Relaxed point defects in Sr3PdAs2 (Pnma)

Each is one defect in a periodic cell, named by the atoms that it adds and removes. Nearby atoms may have rearranged, and its site needn't be the most stable one. Unless it was free, the lattice is the bulk crystal's, which may come from another functional.

One interstitial Co atom (As24CoPd12Sr36, charge +2, atomic moments summing to 1.2 μB), loosely relaxed in r2SCAN+rVV10:
73
Lattice="0 0 12.0296 12.1993 0 0 0 13.5111 0" pbc="T T T"
As 9.805 5.614 0.141
As 9.804 10.146 0.142
Sr 4.733 1.124 0.571
Sr 4.632 5.628 0.604
Sr 4.63 10.13 0.607
As 10.108 1.126 0.684
Sr 1.1 1.133 1.124
Sr 0.669 5.619 1.45
Sr 0.669 10.145 1.446
Pd 7.708 1.117 1.61
Pd 7.595 5.657 1.584
Pd 7.589 10.094 1.588
As 6.302 3.366 2.262
As 6.293 7.879 2.264
As 6.302 12.397 2.263
Sr 9.528 7.878 2.376
Sr 9.467 3.494 2.573
Sr 9.466 12.255 2.573
Co 11.367 1.115 2.85
Sr 3.421 7.877 3.623
As 0.192 3.314 3.678
Sr 3.453 3.364 3.68
As 0.189 7.884 3.713
Sr 3.453 12.387 3.679
As 0.191 12.451 3.683
Pd 1.409 1.127 4.301
Pd 1.497 5.65 4.41
Pd 1.489 10.126 4.404
Sr 6.75 1.127 4.509
Sr 6.726 5.665 4.529
Sr 6.727 10.098 4.53
Sr 10.721 5.667 5.424
Sr 10.718 10.092 5.425
Sr 10.609 1.128 5.524
As 3.6 1.125 5.938
As 3.662 5.621 5.91
As 3.661 10.141 5.908
As 8.44 3.421 6.083
As 8.449 7.883 6.107
As 8.441 12.344 6.083
Sr 1.358 3.38 6.659
Sr 1.41 7.887 6.661
Sr 1.358 12.391 6.661
Sr 5.412 3.401 7.464
Sr 5.418 7.883 7.505
Sr 5.409 12.364 7.466
Pd 10.625 7.881 7.649
Pd 10.604 3.384 7.679
Pd 10.604 12.378 7.678
Sr 8.63 1.126 8.239
As 11.946 5.634 8.311
As 11.946 10.13 8.313
As 11.865 1.125 8.416
Sr 8.712 5.637 8.377
Sr 8.712 10.129 8.379
Sr 2.711 1.128 9.547
Sr 2.657 5.662 9.609
Sr 2.656 10.107 9.609
As 5.949 1.127 9.731
As 5.889 5.648 9.739
As 5.887 10.12 9.74
Pd 4.647 3.379 10.36
Pd 4.55 7.887 10.431
Pd 4.648 12.39 10.364
Sr 11.556 3.409 10.599
Sr 11.528 7.878 10.568
Sr 11.556 12.346 10.601
Sr 7.598 3.394 11.417
Sr 7.547 7.884 11.371
Sr 7.598 12.373 11.422
As 2.451 3.433 11.778
As 2.45 12.336 11.782
As 2.36 7.884 11.924
